Relaxed point defects in Hf2ZrNi4Si4 (Immm)

Each is one defect in a periodic cell, named by the atoms that it adds and removes. Nearby atoms may have rearranged, and its site needn't be the most stable one. Unless it was free, the lattice is the bulk crystal's, which may come from another functional.

One interstitial Si atom (Hf12Ni24Si25Zr6), relaxed in r2SCAN with the lattice free:
67
Lattice="-5.7485 -3.2167 6.3834 -5.7485 3.2167 -6.3834 0 -6.3598 -12.7297" pbc="T T T"
Ni -7.799 -5.023 -14.925
Ni -3.721 -5.023 -14.925
Hf -5.76 -3.104 -14.361
Zr -5.76 -6.36 -12.704
Zr -9.613 -6.347 -12.718
Zr -1.907 -6.347 -12.718
Si -7.701 -4.38 -12.727
Si -3.82 -4.38 -12.727
Hf -5.76 -3.19 -11.149
Ni -7.669 -5.099 -10.517
Ni -3.851 -5.099 -10.517
Ni -7.676 -1.219 -10.527
Ni -3.844 -1.219 -10.527
Si -5.76 -6.354 -9.977
Si -9.574 -6.344 -9.988
Si -1.947 -6.344 -9.988
Si -5.76 0.087 -10.026
Si -7.664 -3.164 -9.163
Si -3.856 -3.164 -9.163
Ni -5.76 -1.857 -8.769
Ni -5.76 -8.285 -8.581
Ni -9.577 -4.444 -8.591
Ni -5.76 -4.408 -8.58
Ni -1.944 -4.444 -8.591
Ni -5.76 1.971 -8.629
Hf -7.641 -6.315 -7.951
Hf -3.88 -6.315 -7.951
Hf -7.729 0.065 -8.029
Hf -3.792 0.065 -8.029
Si -5.76 -1.165 -6.642
Zr -7.837 -3.186 -6.472
Zr -3.684 -3.186 -6.472
Si -5.76 1.231 -6.43
Si -5.76 -7.571 -6.346
Si -9.614 -5.173 -6.347
Si -1.907 -5.173 -6.347
Si -5.76 -5.017 -6.274
Zr -0.012 -3.179 -6.34
Si -9.564 -1.189 -6.322
Si -1.956 -1.189 -6.322
Ni -5.76 -2.597 -5.055
Hf -7.665 -6.375 -4.715
Hf -3.856 -6.375 -4.715
Hf -7.579 -0.041 -4.748
Hf -3.942 -0.041 -4.748
Ni -5.76 2.076 -4.323
Ni -5.76 -8.284 -4.107
Ni -9.556 -1.907 -4.117
Ni -1.965 -1.907 -4.117
Ni -5.76 -4.62 -3.933
Si -7.646 -3.201 -3.65
Si -3.875 -3.201 -3.65
Si -5.76 -1.534 -3.232
Si -5.76 -6.461 -2.656
Si -9.585 0.002 -2.743
Si -1.936 0.002 -2.743
Si -5.76 0.63 -2.64
Ni -7.694 -5.121 -2.198
Ni -3.826 -5.121 -2.198
Ni -7.675 -1.219 -2.12
Ni -3.846 -1.219 -2.12
Hf -5.76 -3.379 -1.454
Si -7.696 -1.972 0.075
Si -3.824 -1.972 0.075
Hf -5.76 -3.209 1.665
Ni -7.677 -1.285 2.273
Ni -3.844 -1.285 2.273
